Relaxed structures: Fdd2 PtF4(100) on F-43m AlP(110)

4 cells of PtF4(100) on 5 of AlP(110), with [001] along [001]; the film is strained by +0.7% and −1.3% in the plane and +0.7% along its normal. The learned potential PET-MAD placed the film on the substrate, for up to three pairs of terminations. DFT then relaxed up to 6 Å on each side of the interface, with the rest of the substrate held and the rest of the film rigid, and the same atoms of each slab alone.

The strained slab of Fdd2 PtF4(100) alone (128 F and 32 Pt atoms), relaxed in r2SCAN+rVV10:
160
Lattice="0 5.4636 0 -19.3167 0 0 0 0 32" pbc="T T F"
F -15.775 2.071 6.681
F -6.126 2.072 6.68
F -10.964 4.819 6.672
F -1.298 4.805 6.676
F -18.14 0.699 7
F -8.472 0.699 7.001
F -3.653 3.439 6.998
F -13.31 3.456 6.993
F -10.902 2.256 7.55
F -1.242 2.25 7.563
F -15.716 4.985 7.584
F -6.05 4.988 7.578
Pt -16.631 1.085 8.016
Pt -6.965 1.085 8.021
Pt -11.799 3.823 8.009
Pt -2.143 3.816 8.014
F -3.107 0.148 8.525
F -12.758 0.153 8.517
F -17.604 2.88 8.507
F -7.927 2.877 8.517
F -15.068 1.706 9.181
F -5.414 1.705 9.19
F -10.234 4.434 9.177
F -0.586 4.432 9.18
F -17.571 0.113 9.515
F -7.912 0.111 9.517
F -12.735 2.847 9.508
F -3.078 2.846 9.513
Pt -13.449 1.093 10.093
Pt -3.79 1.087 10.099
Pt -18.278 3.814 10.089
Pt -8.619 3.815 10.091
F -19.033 2.223 10.786
F -9.369 2.221 10.786
F -14.205 4.966 10.795
F -4.533 4.952 10.795
F -11.764 0.843 11.172
F -2.101 0.842 11.175
F -16.59 3.566 11.167
F -6.931 3.563 11.167
F -6.869 0.941 11.473
F -16.547 0.958 11.464
F -14.128 2.271 11.549
F -4.471 2.267 11.55
F -11.706 3.676 11.471
F -2.061 3.679 11.477
F -18.959 4.99 11.546
F -9.299 4.997 11.551
Pt -15.814 2.279 12.554
Pt -6.155 2.279 12.554
Pt -10.984 5.011 12.554
Pt -1.326 5.011 12.554
F -14.989 1.044 13.72
F -10.171 1.017 13.708
F -5.331 1.044 13.72
F -0.512 1.017 13.708
F -17.409 2.379 13.716
F -12.588 2.408 13.696
F -7.75 2.379 13.716
F -2.93 2.408 13.696
F -15 3.749 13.708
F -5.342 3.749 13.708
F -10.16 3.776 13.72
F -0.502 3.776 13.72
F -17.417 5.14 13.696
F -12.579 5.111 13.716
F -7.759 5.14 13.696
F -2.921 5.111 13.716
Pt -18.233 0.91 14.868
Pt -8.575 0.91 14.868
Pt -13.404 3.642 14.868
Pt -3.746 3.642 14.868
F -16.653 0.979 16.036
F -11.713 1.029 16.008
F -6.994 0.979 16.036
F -2.054 1.029 16.008
F -19.062 2.348 16.039
F -9.403 2.348 16.039
F -11.823 3.711 16.036
F -2.165 3.711 16.036
F -16.542 3.76 16.008
F -6.883 3.76 16.008
F -14.232 5.079 16.039
F -4.574 5.079 16.039
F -14.133 2.393 16.064
F -4.474 2.393 16.064
F -18.962 5.125 16.064
F -9.303 5.125 16.064
Pt -10.984 2.279 17.203
Pt -1.326 2.279 17.203
Pt -15.814 5.011 17.203
Pt -6.155 5.011 17.203
F -17.417 2.408 18.345
F -7.759 2.408 18.345
F -12.588 5.14 18.345
F -2.93 5.14 18.345
F -15 1.017 18.356
F -10.16 1.044 18.368
F -5.342 1.017 18.356
F -0.502 1.044 18.368
F -12.579 2.379 18.365
F -2.921 2.379 18.365
F -10.171 3.749 18.356
F -0.512 3.749 18.356
F -14.989 3.776 18.368
F -5.331 3.776 18.368
F -17.409 5.111 18.365
F -7.75 5.111 18.365
Pt -13.404 0.91 19.517
Pt -3.746 0.91 19.517
Pt -18.233 3.642 19.517
Pt -8.575 3.642 19.517
F -11.682 0.9 20.479
F -2.023 0.9 20.479
F -16.511 3.632 20.479
F -6.853 3.632 20.479
F -18.967 2.286 20.595
F -9.309 2.286 20.595
F -14.138 5.018 20.595
F -4.48 5.018 20.595
F -14.116 2.226 20.924
F -4.457 2.226 20.924
F -18.945 4.958 20.924
F -9.287 4.958 20.924
F -16.51 0.889 21.148
F -6.852 0.889 21.148
F -11.681 3.62 21.148
F -2.022 3.62 21.148
Pt -15.825 2.491 21.931
Pt -6.166 2.491 21.931
Pt -10.995 5.223 21.931
Pt -1.337 5.223 21.931
F -10.511 1.618 22.566
F -0.852 1.618 22.566
F -15.34 4.35 22.566
F -5.681 4.35 22.566
F -12.698 0.342 22.757
F -3.04 0.342 22.757
F -17.527 3.074 22.757
F -7.869 3.074 22.757
F -15.166 1.467 23.508
F -5.507 1.467 23.508
F -10.337 4.199 23.508
F -0.678 4.199 23.508
F -17.957 0.622 23.895
F -8.299 0.622 23.895
F -13.128 3.354 23.895
F -3.47 3.354 23.895
Pt -18.932 2.314 24.005
Pt -9.273 2.314 24.005
Pt -14.102 5.046 24.005
Pt -4.444 5.046 24.005
F -10.605 1.722 25.165
F -0.946 1.722 25.165
F -15.434 4.454 25.165
F -5.775 4.454 25.165
F -12.991 0.214 25.39
F -3.333 0.214 25.39
F -17.82 2.946 25.39
F -8.162 2.946 25.39
